Relaxed structures from a DFT study of these cases:
- bis(ethylbenzene)molybdenum adsorbed on a full inhibitor layer of butanal (bound by butanal → C4H7O* + ½ H2; 5.6 per nm²) on bare TiN(100)
- the reaction [C4H7O]* + Mo(PhEt)2 → [C4H7O]Mo(PhEt)* + PhEt (Mo(PhEt)2 = bis(ethylbenzene)molybdenum) at a full inhibitor layer of butanal (bound by butanal → C4H7O* + ½ H2; 5.6 per nm²) on bare TiN(100)
- the reaction Mo(PhEt)2 → Mo(PhEt)* + PhEt* (Mo(PhEt)2 = bis(ethylbenzene)molybdenum) at a full inhibitor layer of butanal (bound by butanal → C4H7O* + ½ H2; 5.6 per nm²) on bare TiN(100)
- bis(ethylbenzene)molybdenum adsorbed on a full inhibitor layer of butanal (bound by butanal → C4H7O* + ½ H2; 5.6 per nm²), less one molecule per cell, on bare TiN(100)
- the reaction [C4H7O]* + Mo(PhEt)2 → [C4H7O]Mo(PhEt)* + PhEt (Mo(PhEt)2 = bis(ethylbenzene)molybdenum) at a full inhibitor layer of butanal (bound by butanal → C4H7O* + ½ H2; 5.6 per nm²), less one molecule per cell, on bare TiN(100)
- the reaction Mo(PhEt)2 → C16H19Mo* + H* (by C-H scission, on the surface's metal atoms; Mo(PhEt)2 = bis(ethylbenzene)molybdenum) at a full inhibitor layer of butanal (bound by butanal → C4H7O* + ½ H2; 5.6 per nm²), less one molecule per cell, on bare TiN(100)
- the reaction Mo(PhEt)2 → Mo(PhEt)* + PhEt* (Mo(PhEt)2 = bis(ethylbenzene)molybdenum) at a full inhibitor layer of butanal (bound by butanal → C4H7O* + ½ H2; 5.6 per nm²), less one molecule per cell, on bare TiN(100)

They can include metastable forms and reference structures, such as a clean host or a free molecule. Learned potentials proposed many of the starting structures, and made any amorphous part.

A slab (C56H90MoN80O10Ti80), relaxed in r2SCAN+rVV10 with the first 80 atoms held:
317
Lattice="13.3585 0 0 0 13.3585 0 0 0 30" pbc="T T F"
N 0 0 6
N 6.679 0 6
Ti 4.676 0.668 6
Ti 11.355 0.668 6
N 2.672 1.336 6
N 9.351 1.336 6
Ti 0.668 2.004 6
Ti 7.347 2.004 6
N 5.343 2.672 6
N 12.023 2.672 6
Ti 3.34 3.34 6
Ti 10.019 3.34 6
N 1.336 4.008 6
N 8.015 4.008 6
Ti 6.011 4.676 6
Ti 12.691 4.676 6
N 4.008 5.343 6
N 10.687 5.343 6
Ti 2.004 6.011 6
Ti 8.683 6.011 6
N 0 6.679 6
N 6.679 6.679 6
Ti 4.676 7.347 6
Ti 11.355 7.347 6
N 2.672 8.015 6
N 9.351 8.015 6
Ti 0.668 8.683 6
Ti 7.347 8.683 6
N 5.343 9.351 6
N 12.023 9.351 6
Ti 3.34 10.019 6
Ti 10.019 10.019 6
N 1.336 10.687 6
N 8.015 10.687 6
Ti 6.011 11.355 6
Ti 12.691 11.355 6
N 4.008 12.023 6
N 10.687 12.023 6
Ti 2.004 12.691 6
Ti 8.683 12.691 6
Ti 0 0 8.112
Ti 6.679 0 8.112
N 4.676 0.668 8.112
N 11.355 0.668 8.112
Ti 2.672 1.336 8.112
Ti 9.351 1.336 8.112
N 0.668 2.004 8.112
N 7.347 2.004 8.112
Ti 5.343 2.672 8.112
Ti 12.023 2.672 8.112
N 3.34 3.34 8.112
N 10.019 3.34 8.112
Ti 1.336 4.008 8.112
Ti 8.015 4.008 8.112
N 6.011 4.676 8.112
N 12.691 4.676 8.112
Ti 4.008 5.343 8.112
Ti 10.687 5.343 8.112
N 2.004 6.011 8.112
N 8.683 6.011 8.112
Ti 0 6.679 8.112
Ti 6.679 6.679 8.112
N 4.676 7.347 8.112
N 11.355 7.347 8.112
Ti 2.672 8.015 8.112
Ti 9.351 8.015 8.112
N 0.668 8.683 8.112
N 7.347 8.683 8.112
Ti 5.343 9.351 8.112
Ti 12.023 9.351 8.112
N 3.34 10.019 8.112
N 10.019 10.019 8.112
Ti 1.336 10.687 8.112
Ti 8.015 10.687 8.112
N 6.011 11.355 8.112
N 12.691 11.355 8.112
Ti 4.008 12.023 8.112
Ti 10.687 12.023 8.112
N 2.004 12.691 8.112
N 8.683 12.691 8.112
N 6.679 -0.001 10.234
Ti 4.667 0.652 10.221
Ti 11.368 0.656 10.224
N 2.675 1.341 10.231
N 9.353 1.329 10.241
Ti 0.67 1.985 10.221
Ti 7.35 2.025 10.213
N 5.34 2.667 10.243
N 12.023 2.675 10.225
Ti 3.349 3.362 10.216
Ti 10.003 3.35 10.207
N 1.33 4.004 10.246
Ti 6.016 4.667 10.229
Ti 12.683 4.709 10.208
Ti 2.013 6.008 10.232
Ti 8.71 6.011 10.228
Ti 4.673 7.347 10.229
Ti 11.359 7.354 10.231
N 2.667 8.026 10.246
Ti 0.637 8.671 10.225
Ti 7.35 8.713 10.231
Ti 3.372 10.039 10.217
Ti 10.027 9.992 10.235
N 1.338 10.678 10.24
Ti 6.004 11.334 10.217
Ti 12.685 11.361 10.232
N 10.682 12.014 10.238
Ti 1.993 12.69 10.226
Ti 8.677 12.668 10.225
N 8.014 4.014 10.264
N 4.013 5.349 10.263
N 10.69 5.349 10.262
N 0.004 6.684 10.272
N 6.69 6.684 10.26
N 9.35 8.011 10.276
N 5.345 9.345 10.269
N 12.021 9.353 10.276
N 8.019 10.686 10.271
N 4.007 12.028 10.264
N 0.001 13.354 10.27
Ti 6.673 0.004 12.205
Ti 2.664 1.332 12.212
Ti 12.037 2.648 12.195
N 12.691 4.654 12.243
Ti 1.333 10.698 12.217
Ti 10.689 12.038 12.224
N 4.676 0.684 12.324
N 11.348 0.671 12.348
Ti 9.339 1.337 12.295
N 0.668 2.004 12.331
N 7.327 1.986 12.287
Ti 5.341 2.681 12.306
N 3.315 3.325 12.297
N 10.047 3.33 12.258
Ti 1.338 4.017 12.299
N 6.042 4.68 12.313
N 2.036 6.015 12.31
N 8.68 5.985 12.286
Ti 6.673 6.679 12.265
N 4.679 7.333 12.313
N 11.372 7.346 12.31
Ti 2.682 8.015 12.264
N 0.672 8.696 12.342
N 7.329 8.686 12.3
N 3.321 10.035 12.283
N 10.021 10.024 12.327
N 6.005 11.374 12.302
N 12.693 11.362 12.322
N 2.003 12.692 12.327
N 8.681 12.701 12.326
Ti 8.021 4.004 12.436
Ti 4.005 5.338 12.437
Ti 13.354 6.692 12.443
Ti 10.71 5.308 12.522
Ti 9.369 8.011 12.492
Ti 5.326 9.362 12.476
Ti 8.007 10.693 12.544
Ti 4.01 12.044 12.539
Ti -0.001 0.012 12.583
Ti 12.033 9.357 12.586
O 8.241 3.625 14.344
O 10.822 5.198 14.35
O 0.184 6.356 14.327
O 9.186 7.783 14.313
O 5.025 9.353 14.332
O 13.351 0.032 14.413
O 4.17 5.039 14.351
O 11.954 9.36 14.425
O 7.934 10.735 14.374
O 3.983 12.164 14.391
H 3.128 7.484 14.456
H 7.879 0.975 14.657
C 9.1 2.7 14.701
H 12.965 3.768 14.713
C 8.887 1.352 14.781
H 3.821 2.392 14.76
C 5.028 4.134 14.779
C 0.95 5.391 14.778
C 4.814 2.796 14.922
H 10.098 3.071 14.947
C 0.632 4.072 14.903
H 6.018 4.514 15.047
H 6.734 8.363 14.977
H 1.957 5.686 15.094
C 8.367 7.07 15.085
C 2.98 8.38 15.072
C 3.982 9.286 15.134
H 9.862 12.819 15.056
H 2.181 12.639 15.243
H 1.537 2.166 15.332
H 5.72 0.929 15.431
H 10.855 0.855 15.436
C 7.107 7.432 15.381
H 0.881 8.636 15.355
C 3.247 12.506 15.444
C 9.84 0.46 15.511
H 8.807 6.165 15.497
H 10.407 10.178 15.494
C 7.455 11.163 15.534
H 6.832 12.063 15.482
H 6.771 2.344 15.593
C 11.029 5.594 15.599
C 11.262 9.498 15.554
C 5.76 1.978 15.749
C 1.494 3.182 15.745
H 2.512 3.575 15.74
H 11.017 6.675 15.738
C 13.122 13.348 15.722
H 3.951 10.077 15.884
H 13.069 11.275 15.889
H 5.365 6.363 16.043
C 1.769 8.412 15.959
H 13.058 0.968 16.198
H 1.574 7.407 16.35
C 12.989 12.217 16.422
H 11.261 3.688 16.456
C 6.29 6.783 16.455
C 11.231 4.762 16.629
H 7.401 4.913 16.688
H 12.401 8.163 16.682
C 11.56 8.853 16.69
H 8.27 9.63 16.678
C 7.696 10.553 16.701
C 3.735 12.65 16.686
H 1.933 10.421 16.788
H 4.801 12.497 16.842
C 9.428 0.329 16.979
H 8.374 0.055 17.054
H 5.941 7.587 17.116
C 1.852 9.385 17.124
C 5.44 2.081 17.241
C 1.003 3.129 17.193
H 13.315 2.822 17.259
C 7.035 5.749 17.291
H 4.383 1.894 17.43
H 9.561 1.284 17.496
H 10.007 12.918 17.493
H 5.673 3.087 17.596
H 1.076 4.12 17.65
H 1.84 12.861 17.599
H 2.723 9.173 17.749
H 0.958 9.304 17.746
H 6.024 1.364 17.827
H 1.596 2.429 17.787
H 7.908 6.203 17.771
H 2.946 6.504 17.765
C 10.752 8.957 17.947
H 10.17 9.883 17.937
H 6.668 11.987 17.893
C 12.715 12.148 17.888
C 2.89 12.984 17.872
C 11.446 5.219 18.031
H 10.008 8.145 17.979
C 7.189 11.032 18.018
H 11.785 11.586 18.037
H 3.007 0.683 18.146
H 6.389 5.348 18.072
H 11.211 6.283 18.105
H 5.375 9.856 18.06
H 11.853 0.764 18.198
H 3.296 4.083 18.293
H 12.509 5.119 18.292
H 0.13 11.527 18.362
C 12.63 0.122 18.618
H 0.215 0.667 18.559
C 3.59 6.211 18.586
C 6.259 10.016 18.682
H 8.033 11.234 18.691
H 9.554 4.518 18.824
H 6.76 9.052 18.799
C 3.786 4.843 18.888
H 3.09 11.089 18.926
H 10.876 3.363 19.002
C 10.62 4.426 19.042
C 3.227 12.156 19.11
H 12.187 7.955 19.23
H 4.091 8.247 19.154
C 11.601 8.878 19.215
H 12.304 9.712 19.274
C 4.243 7.196 19.363
H 4.268 12.31 19.405
H 5.93 10.352 19.669
H 12.397 13.325 19.674
H 0.197 3.532 19.958
C 4.623 4.465 19.966
H 0.087 5.876 19.987
H 2.595 12.441 19.955
H 10.794 4.773 20.064
H 10.979 8.892 20.112
H 2.461 2.494 20.179
H 4.762 3.414 20.197
C 5.087 6.812 20.435
H 1.178 1.325 20.526
H 7.637 4.024 20.507
C 5.282 5.443 20.757
H 8.017 5.721 20.781
C 0.763 5.913 20.834
Mo 3.038 5.885 20.782
H 0.905 8.078 20.812
C 1.656 2.242 20.872
C 0.641 3.376 20.946
H 5.574 7.573 21.035
C 7.647 4.813 21.262
C 1.227 7.166 21.302
C 1.191 4.694 21.43
H 13.174 3.082 21.607
H 2.107 2.029 21.843
C 6.244 5.034 21.834
H 8.353 4.527 22.044
H 5.887 4.116 22.309
C 2.139 7.222 22.383
C 2.092 4.769 22.527
H 6.272 5.806 22.608
H 2.516 8.175 22.73
H 2.446 3.86 22.997
C 2.565 6.018 22.999
H 3.272 6.051 23.819

A slab (C56H90MoN80O10Ti80), relaxed in r2SCAN+rVV10 with the first 80 atoms held:
317
Lattice="13.3585 0 0 0 13.3585 0 0 0 30" pbc="T T F"
N 0 0 6
N 6.679 0 6
Ti 4.676 0.668 6
Ti 11.355 0.668 6
N 2.672 1.336 6
N 9.351 1.336 6
Ti 0.668 2.004 6
Ti 7.347 2.004 6
N 5.343 2.672 6
N 12.023 2.672 6
Ti 3.34 3.34 6
Ti 10.019 3.34 6
N 1.336 4.008 6
N 8.015 4.008 6
Ti 6.011 4.676 6
Ti 12.691 4.676 6
N 4.008 5.343 6
N 10.687 5.343 6
Ti 2.004 6.011 6
Ti 8.683 6.011 6
N 0 6.679 6
N 6.679 6.679 6
Ti 4.676 7.347 6
Ti 11.355 7.347 6
N 2.672 8.015 6
N 9.351 8.015 6
Ti 0.668 8.683 6
Ti 7.347 8.683 6
N 5.343 9.351 6
N 12.023 9.351 6
Ti 3.34 10.019 6
Ti 10.019 10.019 6
N 1.336 10.687 6
N 8.015 10.687 6
Ti 6.011 11.355 6
Ti 12.691 11.355 6
N 4.008 12.023 6
N 10.687 12.023 6
Ti 2.004 12.691 6
Ti 8.683 12.691 6
Ti 0 0 8.112
Ti 6.679 0 8.112
N 4.676 0.668 8.112
N 11.355 0.668 8.112
Ti 2.672 1.336 8.112
Ti 9.351 1.336 8.112
N 0.668 2.004 8.112
N 7.347 2.004 8.112
Ti 5.343 2.672 8.112
Ti 12.023 2.672 8.112
N 3.34 3.34 8.112
N 10.019 3.34 8.112
Ti 1.336 4.008 8.112
Ti 8.015 4.008 8.112
N 6.011 4.676 8.112
N 12.691 4.676 8.112
Ti 4.008 5.343 8.112
Ti 10.687 5.343 8.112
N 2.004 6.011 8.112
N 8.683 6.011 8.112
Ti 0 6.679 8.112
Ti 6.679 6.679 8.112
N 4.676 7.347 8.112
N 11.355 7.347 8.112
Ti 2.672 8.015 8.112
Ti 9.351 8.015 8.112
N 0.668 8.683 8.112
N 7.347 8.683 8.112
Ti 5.343 9.351 8.112
Ti 12.023 9.351 8.112
N 3.34 10.019 8.112
N 10.019 10.019 8.112
Ti 1.336 10.687 8.112
Ti 8.015 10.687 8.112
N 6.011 11.355 8.112
N 12.691 11.355 8.112
Ti 4.008 12.023 8.112
Ti 10.687 12.023 8.112
N 2.004 12.691 8.112
N 8.683 12.691 8.112
N 6.679 0 10.232
Ti 4.667 0.653 10.217
Ti 11.364 0.659 10.219
N 2.673 1.342 10.227
N 9.352 1.332 10.239
Ti 0.667 1.987 10.219
Ti 7.351 2.027 10.214
N 5.341 2.668 10.24
N 12.021 2.677 10.226
Ti 3.35 3.363 10.213
Ti 10.002 3.356 10.211
N 1.328 4.006 10.244
Ti 6.02 4.668 10.233
Ti 12.674 4.711 10.212
Ti 2.016 6.011 10.234
Ti 8.711 6.01 10.234
Ti 4.67 7.343 10.233
Ti 11.357 7.354 10.233
Ti 0.642 8.668 10.229
Ti 7.352 8.71 10.231
Ti 3.368 10.034 10.221
Ti 10.026 9.992 10.233
N 1.337 10.678 10.237
Ti 6.004 11.335 10.215
Ti 12.685 11.359 10.231
N 10.682 12.015 10.235
Ti 1.995 12.69 10.222
Ti 8.677 12.668 10.22
N 8.014 4.015 10.27
N 4.014 5.347 10.266
N 10.688 5.351 10.268
N 0.004 6.682 10.275
N 6.69 6.684 10.263
N 2.668 8.024 10.26
N 9.35 8.011 10.275
N 5.345 9.343 10.269
N 12.023 9.352 10.277
N 8.018 10.687 10.267
N 4.006 12.028 10.263
N -0.001 13.354 10.264
Ti 6.673 0.003 12.202
Ti 2.663 1.332 12.207
Ti 12.032 2.653 12.198
N 12.677 4.652 12.25
Ti 1.332 10.7 12.211
Ti 10.69 12.037 12.22
N 4.675 0.684 12.317
N 11.347 0.673 12.339
Ti 9.338 1.33 12.29
N 0.666 2.004 12.337
N 7.327 1.983 12.291
Ti 5.341 2.68 12.299
N 3.313 3.324 12.288
N 10.045 3.335 12.262
Ti 1.337 4 12.287
N 6.045 4.676 12.319
N 2.041 6.011 12.306
N 8.682 5.989 12.3
Ti 6.676 6.671 12.273
N 4.677 7.325 12.317
N 11.374 7.347 12.31
Ti 2.684 8.01 12.309
N 7.328 8.694 12.298
N 10.018 10.031 12.315
N 3.322 10.052 12.27
N 6.004 11.373 12.3
N 12.692 11.364 12.327
N 2.003 12.694 12.318
N 8.682 12.703 12.319
Ti 4.004 5.337 12.443
Ti -0.001 6.68 12.435
N 0.673 8.692 12.35
Ti 5.338 9.371 12.441
Ti -0.001 0.018 12.54
Ti 8.026 3.993 12.46
Ti 9.369 8.024 12.495
Ti 8.008 10.699 12.545
Ti 4.009 12.06 12.54
Ti 10.697 5.32 12.564
Ti 12.035 9.358 12.596
O 0.216 6.267 14.299
O 9.236 7.839 14.319
O 4.974 9.243 14.327
O 0.013 0.005 14.402
O 8.266 3.563 14.361
O 4.169 4.992 14.356
O 10.728 5.234 14.406
O 11.938 9.412 14.416
O 7.929 10.761 14.362
O 4.011 12.175 14.384
H 7.932 0.914 14.728
H 3.765 2.355 14.713
C 9.148 2.643 14.685
C 0.961 5.276 14.747
H 6.657 8.084 14.678
C 8.944 1.298 14.796
H 12.889 3.724 14.754
C 5.01 4.064 14.772
C 3.748 9.227 14.799
C 4.768 2.728 14.89
H 10.159 3.015 14.884
C 0.571 3.986 14.931
H 6.006 4.417 15.048
H 1.988 5.532 15.02
H 3.27 7.156 14.983
C 2.91 8.183 15.038
H 3.342 10.214 15.009
H 9.881 12.75 15.02
H 0.747 8.292 15.064
H 10.97 0.755 15.239
C 8.471 7.167 15.169
H 5.717 0.845 15.269
C 7.135 7.306 15.258
H 0.49 11.594 15.337
C 9.956 0.402 15.446
H 1.348 2.031 15.351
C 7.478 11.154 15.546
H 6.779 11.997 15.528
C 0.09 12.603 15.489
H 6.697 2.272 15.635
C 11.428 9.746 15.6
C 3.571 12.481 15.599
H 2.775 13.233 15.637
C 5.691 1.859 15.689
C 11.162 5.352 15.656
C 1.595 8.509 15.71
H 11.09 10.783 15.683
C 1.381 3.045 15.768
H 2.421 3.376 15.776
H 12.07 5.943 15.754
H 9.022 6.498 15.825
H 5.383 6.304 15.946
H 1.574 9.593 15.886
C 6.315 6.707 16.355
H 11.655 7.875 16.482
H 7.45 4.869 16.575
C 11.324 8.899 16.63
H 8.502 9.704 16.611
H 4.796 11.14 16.629
H 9.668 4.248 16.662
C 10.593 4.81 16.745
C 7.841 10.562 16.689
C 4.018 11.896 16.72
C 13.057 13.011 16.703
H 12.648 0.655 16.794
H 1.269 6.715 16.901
C 9.715 0.32 16.955
H 5.991 7.533 17.001
C 1.375 7.795 17.039
H 8.673 0.067 17.164
H 4.22 1.475 17.25
C 5.264 1.785 17.156
H 13.151 2.791 17.237
C 0.862 3.015 17.209
C 7.03 5.662 17.2
H 9.929 1.286 17.423
H 10.344 12.918 17.42
H 0.456 8.153 17.508
H 5.373 2.766 17.623
H 3.066 5.552 17.619
H 5.876 1.066 17.708
H 1.005 3.99 17.684
H 2.197 7.962 17.736
H 1.38 2.256 17.802
H 7.857 6.107 17.757
H 0.409 11.332 17.802
H 6.349 5.207 17.921
H 10.414 10.299 17.948
H 6.69 11.832 17.949
C 13.055 12.153 17.924
H 12.106 5.573 18.013
C 10.726 9.25 17.951
C 7.38 10.985 18.041
H 12.075 11.672 18.034
H 2.637 12.895 17.971
C 11.207 4.951 18.1
H 9.805 8.667 18.094
C 3.467 12.188 18.074
H 2.284 10.367 18.191
H 5.837 9.479 18.263
H 4.185 7.654 18.376
H 11.554 3.97 18.451
C 3.675 5.551 18.515
H 8.233 11.347 18.631
H 4.223 12.686 18.698
C 6.713 9.841 18.805
C 2.995 10.926 18.802
H 9.921 6.521 18.881
C 4.309 6.74 18.943
H 7.399 8.996 18.912
H 3.321 3.461 18.964
H 3.836 10.261 19.014
C 11.652 8.975 19.135
H 12.555 9.585 19.077
H 0.958 0.053 19.181
C 10.267 5.523 19.16
H 11.96 7.927 19.151
C 13.334 12.937 19.203
H 12.591 0.371 19.329
C 3.823 4.368 19.277
H 9.385 4.889 19.277
H 0.213 6.181 19.535
H 6.398 10.155 19.804
H 2.515 11.173 19.752
H 0.115 3.845 19.923
H 1.243 8.394 20.04
H 10.766 5.595 20.13
C 5.099 6.739 20.118
H 11.156 9.187 20.085
H 13.288 12.292 20.084
C 4.623 4.371 20.448
C 0.797 6.307 20.44
H 5.57 7.659 20.447
Mo 3.027 5.995 20.66
C 1.383 7.566 20.725
C 5.274 5.554 20.884
H 2.051 2.624 21.016
H 4.712 3.461 21.028
C 0.294 3.886 21
H 0.52 1.741 21.104
C 0.979 5.193 21.307
C 1.044 2.636 21.44
H 12.66 3.898 21.471
H 7.2 5.406 21.762
C 2.185 7.725 21.878
C 6.169 5.58 22.096
H 2.66 8.676 22.083
H 1.136 2.571 22.525
C 1.779 5.373 22.465
H 6.153 6.595 22.505
C 2.386 6.624 22.748
H 5.965 3.55 22.863
H 1.955 4.539 23.133
C 5.815 4.581 23.189
H 4.771 4.69 23.488
H 3.005 6.737 23.63
H 6.444 4.737 24.066

A slab (C40H70N80O10Ti80), relaxed in r2SCAN+rVV10 with the first 80 atoms held:
280
Lattice="13.3585 0 0 0 13.3585 0 0 0 27.5" pbc="T T F"
N 0 0 6
N 6.679 0 6
Ti 4.676 0.668 6
Ti 11.355 0.668 6
N 2.672 1.336 6
N 9.351 1.336 6
Ti 0.668 2.004 6
Ti 7.347 2.004 6
N 5.343 2.672 6
N 12.023 2.672 6
Ti 3.34 3.34 6
Ti 10.019 3.34 6
N 1.336 4.008 6
N 8.015 4.008 6
Ti 6.011 4.676 6
Ti 12.691 4.676 6
N 4.008 5.343 6
N 10.687 5.343 6
Ti 2.004 6.011 6
Ti 8.683 6.011 6
N 0 6.679 6
N 6.679 6.679 6
Ti 4.676 7.347 6
Ti 11.355 7.347 6
N 2.672 8.015 6
N 9.351 8.015 6
Ti 0.668 8.683 6
Ti 7.347 8.683 6
N 5.343 9.351 6
N 12.023 9.351 6
Ti 3.34 10.019 6
Ti 10.019 10.019 6
N 1.336 10.687 6
N 8.015 10.687 6
Ti 6.011 11.355 6
Ti 12.691 11.355 6
N 4.008 12.023 6
N 10.687 12.023 6
Ti 2.004 12.691 6
Ti 8.683 12.691 6
Ti 0 0 8.112
Ti 6.679 0 8.112
N 4.676 0.668 8.112
N 11.355 0.668 8.112
Ti 2.672 1.336 8.112
Ti 9.351 1.336 8.112
N 0.668 2.004 8.112
N 7.347 2.004 8.112
Ti 5.343 2.672 8.112
Ti 12.023 2.672 8.112
N 3.34 3.34 8.112
N 10.019 3.34 8.112
Ti 1.336 4.008 8.112
Ti 8.015 4.008 8.112
N 6.011 4.676 8.112
N 12.691 4.676 8.112
Ti 4.008 5.343 8.112
Ti 10.687 5.343 8.112
N 2.004 6.011 8.112
N 8.683 6.011 8.112
Ti 0 6.679 8.112
Ti 6.679 6.679 8.112
N 4.676 7.347 8.112
N 11.355 7.347 8.112
Ti 2.672 8.015 8.112
Ti 9.351 8.015 8.112
N 0.668 8.683 8.112
N 7.347 8.683 8.112
Ti 5.343 9.351 8.112
Ti 12.023 9.351 8.112
N 3.34 10.019 8.112
N 10.019 10.019 8.112
Ti 1.336 10.687 8.112
Ti 8.015 10.687 8.112
N 6.011 11.355 8.112
N 12.691 11.355 8.112
Ti 4.008 12.023 8.112
Ti 10.687 12.023 8.112
N 2.004 12.691 8.112
N 8.683 12.691 8.112
N 6.68 0 10.232
Ti 4.667 0.652 10.218
Ti 11.365 0.659 10.22
N 2.673 1.342 10.228
N 9.352 1.331 10.24
Ti 0.667 1.987 10.22
Ti 7.351 2.027 10.213
N 5.341 2.667 10.241
N 12.02 2.676 10.226
Ti 3.349 3.363 10.214
Ti 10.001 3.356 10.212
N 1.327 4.006 10.245
Ti 6.02 4.667 10.231
Ti 12.673 4.711 10.213
Ti 2.015 6.011 10.235
Ti 8.713 6.01 10.234
Ti 4.669 7.344 10.231
Ti 11.354 7.354 10.235
Ti 0.643 8.667 10.228
Ti 7.356 8.712 10.229
Ti 3.367 10.035 10.221
Ti 10.027 9.991 10.235
N 1.337 10.678 10.237
Ti 6.006 11.337 10.213
Ti 12.685 11.359 10.231
N 10.683 12.014 10.236
Ti 1.995 12.691 10.221
Ti 8.679 12.667 10.22
N 8.015 4.015 10.27
N 4.014 5.347 10.266
N 10.687 5.351 10.267
N 0.003 6.682 10.276
N 6.69 6.684 10.26
N 2.668 8.024 10.262
N 9.35 8.011 10.276
N 5.346 9.345 10.264
N 12.023 9.351 10.275
N 8.02 10.687 10.267
N 4.007 12.028 10.262
N 0 13.354 10.263
Ti 6.673 0.002 12.203
Ti 2.663 1.332 12.208
Ti 12.031 2.652 12.198
N 12.673 4.652 12.247
Ti 1.334 10.698 12.212
Ti 10.691 12.037 12.221
N 4.675 0.684 12.318
N 11.347 0.672 12.34
Ti 9.337 1.329 12.292
N 0.665 2.002 12.339
N 7.327 1.982 12.289
Ti 5.344 2.679 12.303
N 3.313 3.324 12.291
N 10.045 3.335 12.262
Ti 1.336 4.003 12.291
N 6.046 4.676 12.315
N 2.039 6.012 12.31
N 8.678 5.989 12.3
Ti 6.672 6.67 12.265
N 4.68 7.328 12.315
N 11.37 7.345 12.312
Ti 2.687 8.01 12.314
N 0.676 8.691 12.346
N 7.33 8.696 12.292
N 3.321 10.049 12.272
N 10.021 10.029 12.32
N 6.008 11.376 12.297
N 12.694 11.363 12.323
N 2.004 12.693 12.315
N 8.683 12.702 12.32
Ti 4.004 5.336 12.439
Ti 13.354 6.682 12.438
Ti 5.345 9.378 12.431
Ti 0 0.014 12.55
Ti 8.026 3.994 12.463
Ti 9.362 8.019 12.509
Ti 4.007 12.058 12.548
Ti 10.694 5.323 12.577
Ti 12.039 9.356 12.595
Ti 8.012 10.7 12.554
O 4.187 5.008 14.347
O 0.182 6.264 14.3
O 9.203 7.827 14.328
O 5.012 9.304 14.308
O 8.262 3.559 14.357
O 10.706 5.248 14.411
O 11.98 9.384 14.411
O 7.94 10.749 14.369
O 3.994 12.172 14.382
O 0.013 13.322 14.403
H 6.612 7.98 14.551
H 7.917 0.917 14.736
H 3.793 2.381 14.709
C 9.143 2.637 14.682
H 12.887 3.719 14.717
C 0.941 5.281 14.749
C 8.933 1.294 14.797
C 5.028 4.092 14.782
C 3.816 9.216 14.843
C 4.794 2.755 14.897
H 10.155 3.005 14.88
C 0.566 3.984 14.906
H 3.475 7.121 14.902
H 1.957 5.558 15.041
H 9.873 12.745 15.025
H 6.015 4.459 15.079
C 3.054 8.112 15.054
H 10.958 0.752 15.244
C 8.435 7.226 15.229
C 7.091 7.304 15.25
H 3.391 10.169 15.155
H 1.376 2.032 15.263
H 0.433 11.494 15.258
C 9.944 0.397 15.449
H 5.732 0.882 15.362
H 0.94 7.875 15.43
C 0.056 12.504 15.455
C 11.411 9.593 15.597
C 7.503 11.134 15.563
H 6.795 11.969 15.554
C 3.539 12.511 15.586
H 2.718 13.235 15.592
H 6.698 2.318 15.729
C 1.37 3.026 15.728
C 11.119 5.325 15.674
H 10.791 10.492 15.661
C 5.688 1.907 15.75
H 2.402 3.378 15.788
H 12.052 5.866 15.799
C 1.83 8.268 15.918
H 5.339 6.329 15.967
H 8.994 6.679 15.985
H 1.646 9.339 16.07
C 6.224 6.826 16.372
H 12.173 7.883 16.508
H 9.548 4.285 16.62
C 11.556 8.769 16.64
H 8.559 9.7 16.63
C 10.502 4.791 16.739
C 7.891 10.554 16.704
H 4.809 11.252 16.662
C 4.007 11.984 16.726
C 13.013 12.864 16.679
H 12.631 0.514 16.809
H 7.319 5.035 16.928
H 5.821 7.717 16.874
C 9.7 0.319 16.958
H 13.091 2.661 17.111
C 0.795 2.914 17.142
H 8.656 0.077 17.166
H 4.152 1.532 17.245
C 5.187 1.875 17.195
H 2.194 6.517 17.163
C 2.011 7.59 17.278
H 9.923 1.282 17.426
C 6.905 5.933 17.397
H 10.32 12.909 17.425
H 5.233 2.877 17.628
H 1.31 2.142 17.719
H 0.889 3.867 17.667
H 0.325 11.136 17.73
H 5.793 1.202 17.808
H 2.863 8.012 17.817
H 7.729 6.45 17.893
H 1.119 7.713 17.898
C 10.862 8.949 17.948
H 11.988 11.477 17.922
C 12.973 11.957 17.865
H 10.013 8.25 18.002
H 10.422 9.95 18.001
H 6.747 11.824 17.973
H 2.6 12.98 17.957
C 11.106 4.833 18.107
H 12.009 5.452 18.082
C 7.44 10.98 18.059
C 3.453 12.304 18.073
H 6.198 5.619 18.167
H 5.897 9.477 18.324
H 2.298 10.473 18.283
H 11.446 3.825 18.383
H 8.299 11.35 18.636
H 4.199 12.844 18.671
C 6.79 9.836 18.839
C 3.036 11.05 18.843
H 7.478 8.991 18.925
H 9.842 6.351 19.018
H 3.896 10.4 19.016
H 12.167 7.684 19.13
H 9.252 4.704 19.228
C 10.153 5.321 19.196
C 11.77 8.702 19.151
H 12.618 9.389 19.15
C 13.218 12.689 19.181
H 0.839 13.169 19.201
H 12.467 0.112 19.326
H 6.507 10.147 19.846
H 2.607 11.305 19.813
H 13.158 12.006 20.03
H 11.227 8.826 20.09
H 10.627 5.276 20.179
